Relaxed structures from a DFT study of Mo on Si's site in SiC (P63mc); 4H polytype, on the Si site with 4 C at 1.89 to 1.90 Å

They can include metastable forms, forms that only their symmetry keeps from distorting, and reference structures, such as a clean host or a free molecule. Many lattices were held, and may come from another functional. Learned potentials proposed many of the starting structures, and made any amorphous part.

A supercell with the defect (80 C, 1 Mo and 79 Si atoms, charge +2), relaxed in r2SCAN:
160
Lattice="-6.1558 10.6622 0 7.6948 -2.6655 -10.0772 -12.3116 -5.3311 0" pbc="T T T"
C -6.158 -5.33 -8.189
C -3.082 -5.334 -8.189
C -7.695 -2.663 -8.191
C -4.626 -2.663 -8.191
C 4.625 -2.662 -8.191
C -1.596 -2.626 -8.212
C 1.596 -2.632 -8.212
C -9.233 -0.001 -8.191
C -6.157 0 -8.189
C -3.086 0.006 -8.192
C 0 0.007 -8.19
C 3.084 0.007 -8.192
C -10.772 2.665 -8.19
C -7.697 2.657 -8.192
C -4.617 2.657 -8.192
C -1.539 2.666 -8.19
C 1.54 2.668 -8.19
C -6.153 5.261 -8.21
C -3.072 5.328 -8.189
C 0.002 5.332 -8.19
Si -4.63 -6.227 -7.555
Si -6.167 -3.556 -7.556
Mo -0.002 -3.556 -7.557
Si -7.697 -0.888 -7.558
Si -4.625 -0.886 -7.554
Si 4.62 -0.885 -7.554
Si -9.241 1.769 -7.556
Si -6.158 1.77 -7.554
Si -3.074 1.781 -7.554
Si 0.002 1.793 -7.555
Si 3.079 1.789 -7.556
Si -1.525 4.438 -7.555
Si 1.541 4.444 -7.557
Si 0.009 7.104 -7.555
Si -3.133 -3.574 -7.543
Si -1.548 -0.831 -7.543
Si 1.548 -0.831 -7.543
Si -7.74 4.404 -7.542
Si -4.572 4.407 -7.542
Si -3.024 7.089 -7.543
C -7.695 -6.218 -5.662
C -9.235 -3.551 -5.664
C -6.16 -3.554 -5.663
C -3.086 -3.555 -5.66
C -10.775 -0.889 -5.664
C -7.697 -0.887 -5.663
C -4.619 -0.887 -5.662
C -1.543 -0.881 -5.659
C 1.539 -0.881 -5.66
C -12.31 1.777 -5.663
C -9.236 1.775 -5.664
C -6.157 1.778 -5.662
C -3.078 1.779 -5.663
C -0.002 1.779 -5.663
C -10.774 4.442 -5.663
C -7.701 4.437 -5.658
C -4.613 4.439 -5.659
C -1.539 4.443 -5.663
C -3.071 7.108 -5.66
C -6.157 7.108 -5.616
Si -9.223 -5.319 -5.034
Si -6.156 -5.33 -5.037
Si -7.697 -2.663 -5.042
Si -4.632 -2.661 -5.035
Si -1.593 -2.634 -5.015
Si -12.309 0 -5.038
Si -9.236 -0.002 -5.043
Si -6.16 -0.001 -5.041
Si -3.089 0.008 -5.032
Si -0.001 0.012 -5.027
Si -13.835 2.672 -5.032
Si -10.772 2.664 -5.038
Si -7.7 2.651 -5.034
Si -4.616 2.653 -5.033
Si -1.538 2.668 -5.035
Si 1.538 2.669 -5.039
Si -9.244 5.326 -5.028
Si -6.156 5.269 -5.014
Si -3.068 5.327 -5.027
Si -4.562 8.029 -5.015
C -10.775 -2.667 -3.151
C -7.696 -2.667 -3.151
C -4.617 -2.667 -3.15
C -12.313 -0.001 -3.15
C -9.236 0 -3.151
C -6.155 0 -3.151
C -10.773 2.666 -3.15
C -9.235 -5.331 -3.15
C -3.078 0 -3.148
C 0 0.001 -3.147
C -13.849 2.666 -3.149
C -7.696 2.666 -3.15
C -4.616 2.666 -3.149
C -1.539 2.666 -3.149
C -12.311 5.33 -3.15
C -9.235 5.33 -3.147
C -6.156 5.33 -3.147
C -3.077 5.331 -3.148
C -7.695 7.997 -3.147
C -4.616 7.997 -3.147
Si -10.772 -4.441 -2.519
Si -7.693 -4.446 -2.529
Si -12.312 -1.777 -2.52
Si -9.238 -1.779 -2.535
Si -6.155 -1.779 -2.534
Si -3.085 -1.773 -2.515
Si -13.848 0.888 -2.517
Si -10.777 0.889 -2.531
Si -7.696 0.889 -2.534
Si -4.615 0.89 -2.527
Si -1.538 0.892 -2.517
Si -6.155 3.546 -2.516
Si -15.381 3.557 -2.514
Si -12.31 3.553 -2.519
Si -9.236 3.552 -2.519
Si -3.074 3.553 -2.517
Si -10.774 6.218 -2.519
Si -7.699 6.216 -2.515
Si -4.611 6.217 -2.515
Si -6.155 8.89 -2.515
C -10.772 -4.443 -0.624
C -12.311 -1.777 -0.624
C -9.236 -1.779 -0.63
C -6.152 -1.779 -0.63
C -13.85 0.889 -0.624
C -10.779 0.892 -0.629
C -7.694 0.893 -0.63
C -4.61 0.893 -0.627
C -1.538 0.889 -0.624
C -15.389 3.553 -0.623
C -12.312 3.553 -0.624
C -9.233 3.554 -0.624
C -6.155 3.555 -0.624
C -3.076 3.555 -0.624
C -13.851 6.212 -0.629
C -10.772 6.219 -0.624
C -7.694 6.22 -0.625
C -4.616 6.22 -0.626
C -9.233 8.885 -0.623
C -6.155 8.885 -0.626
Si -7.695 -2.674 -0.064
Si -9.242 0.005 -0.065
Si -6.149 0.004 -0.063
Si -10.781 -2.67 -0.008
Si -12.319 -0.002 -0.006
Si -3.071 -0.001 -0.004
Si -0.001 -0.001 -0.002
Si -13.85 2.664 0
Si -10.774 2.671 -0.006
Si -7.695 2.675 -0.007
Si -4.614 2.673 -0.005
Si -1.54 2.665 -0.001
Si -15.395 5.326 -0.005
Si -12.307 5.327 -0.006
Si -9.232 5.332 -0.002
Si -6.155 5.335 -0.001
Si -3.078 5.332 -0.002
Si -10.765 7.992 -0.006
Si -7.691 7.996 -0.001
Si -4.617 7.996 -0.001

A supercell with the defect (80 C, 1 Mo and 80 Si atoms), relaxed in r2SCAN:
161
Lattice="-6.1558 10.6622 0 7.6948 -2.6655 -10.0772 -12.3116 -5.3311 0" pbc="T T T"
Si -3.099 -5.319 -10.069
Si 0.027 -5.314 -10.065
Si 4.597 -2.67 -10.076
Si -1.537 -2.613 -10.064
Si 0.009 0.015 -10.075
Si 3.076 0.004 -10.075
Si -7.693 2.638 -10.068
Si -4.569 2.642 -10.06
Si -1.523 2.661 -10.074
Si 1.547 2.667 -10.074
Si -0.01 5.316 -10.075
Si 1.486 7.965 -10.067
C -6.159 -5.334 -8.19
C -3.073 -5.332 -8.197
C -7.695 -2.665 -8.187
C -4.616 -2.663 -8.192
C 1.535 -2.662 -8.189
C 4.607 -2.669 -8.187
C -1.54 -2.646 -8.181
C -9.236 0.001 -8.19
C -6.153 0.001 -8.192
C -3.077 0.004 -8.189
C 0.001 0.006 -8.184
C 3.077 0.003 -8.184
C -10.798 2.652 -8.187
C -7.691 2.67 -8.196
C -4.596 2.656 -8.176
C -1.533 2.663 -8.184
C 1.543 2.667 -8.184
C -6.155 5.333 -8.191
C -3.078 5.328 -8.188
C -0.006 5.325 -8.186
Si -4.615 -6.229 -7.581
Si -6.155 -3.553 -7.563
Si -3.076 -3.549 -7.568
Si -0.005 -3.546 -7.563
Si -7.693 -0.887 -7.562
Si -4.616 -0.887 -7.56
Si -1.545 -0.882 -7.559
Si 1.538 -0.887 -7.556
Si 4.612 -0.892 -7.558
Si -9.241 1.786 -7.58
Si -6.147 1.777 -7.565
Si 0.003 1.782 -7.553
Si -7.692 4.445 -7.578
Si -4.614 4.437 -7.561
Si -1.541 4.439 -7.554
Si 1.536 4.443 -7.557
Si -3.085 7.106 -7.557
Si -0.014 7.101 -7.551
Si -3.069 1.773 -7.546
Si 3.079 1.779 -7.549
C -7.697 -6.221 -5.661
C -6.157 -3.554 -5.665
C -3.082 -3.557 -5.672
C -10.774 -0.886 -5.66
C -7.696 -0.886 -5.666
C -4.624 -0.889 -5.665
C -1.56 -0.895 -5.677
C 1.535 -0.888 -5.659
C -12.316 1.775 -5.659
C -9.23 1.797 -5.694
C -6.156 1.779 -5.668
C -3.077 1.774 -5.654
C -0.002 1.779 -5.657
C -10.757 4.437 -5.695
C -7.688 4.449 -5.679
C -4.616 4.443 -5.665
C -1.541 4.441 -5.658
C -6.158 7.11 -5.667
C -3.082 7.108 -5.661
C -9.235 -3.553 -5.647
Si -6.132 -5.344 -5.089
Si -9.232 0.031 -5.089
Si -0.028 -0.013 -5.08
Si -10.77 2.668 -5.056
Si -7.69 2.677 -5.053
Si -9.225 5.329 -5.054
Si -9.235 -5.328 -5.023
Si -10.771 -2.665 -5.022
Si -7.697 -2.665 -5.027
Si -4.617 -2.666 -5.042
Si -1.546 -2.671 -5.048
Si -6.158 0.004 -5.041
Si -3.088 -0.003 -5.039
Si -4.617 2.667 -5.04
Si -1.542 2.665 -5.031
Si -6.153 5.333 -5.045
Si -3.079 5.331 -5.038
Si -0.003 5.331 -5.034
Si -4.621 7.995 -5.037
Si -1.541 7.994 -5.035
C -4.61 -2.67 -3.152
C -0.117 -0.066 -3.209
C -6.158 0.011 -3.151
C -3.107 -0.008 -3.152
C -9.229 0.127 -3.218
C -10.763 2.67 -3.166
C -7.682 2.69 -3.162
C -4.619 2.669 -3.15
C -12.2 5.272 -3.218
C -9.21 5.323 -3.163
C -6.146 5.334 -3.155
C -7.71 7.975 -3.158
C -9.235 -5.365 -3.128
C -10.803 -2.649 -3.126
C -7.665 -2.647 -3.13
C -12.315 0.005 -3.146
C -13.847 2.659 -3.147
C -1.552 2.663 -3.144
C -3.077 5.33 -3.149
C -4.623 7.988 -3.148
Si -7.477 -4.561 -2.554
Si -9.228 -1.528 -2.554
Si -10.99 -4.571 -2.55
Si -12.329 -1.77 -2.502
Si -6.138 -1.766 -2.505
Si -3.081 -1.784 -2.518
Si -13.851 0.886 -2.516
Si -10.788 0.92 -2.521
Si -7.672 0.934 -2.521
Si -4.628 0.894 -2.517
Si -1.592 0.885 -2.516
Si -15.391 3.534 -2.504
Si -12.291 3.524 -2.521
Si -9.225 3.556 -2.522
Si -6.148 3.566 -2.521
Si -3.084 3.556 -2.516
Si -10.722 6.216 -2.52
Si -7.685 6.207 -2.522
Si -4.614 6.216 -2.518
Si -6.183 8.84 -2.518
Mo -9.236 -3.555 -1.685
C -10.907 -4.525 -0.601
C -12.328 -1.77 -0.619
C -6.137 -1.766 -0.621
C -9.226 -1.624 -0.605
C -13.85 0.887 -0.623
C -10.776 0.909 -0.628
C -7.688 0.919 -0.627
C -4.626 0.894 -0.623
C -1.572 0.879 -0.625
C -15.39 3.535 -0.621
C -12.295 3.542 -0.629
C -9.227 3.555 -0.626
C -6.15 3.563 -0.624
C -3.082 3.555 -0.622
C -13.715 6.149 -0.602
C -10.742 6.211 -0.626
C -7.687 6.21 -0.625
C -4.613 6.217 -0.623
C -9.235 8.88 -0.624
C -6.177 8.86 -0.626
Si -15.388 0 0.001
Si -12.31 0.005 -0.003
Si -6.161 0.009 0
Si -13.844 2.663 -0.003
Si -10.768 2.669 0
Si -1.548 2.659 -0.001
Si -10.768 7.99 0
Si -4.623 7.992 -0.002
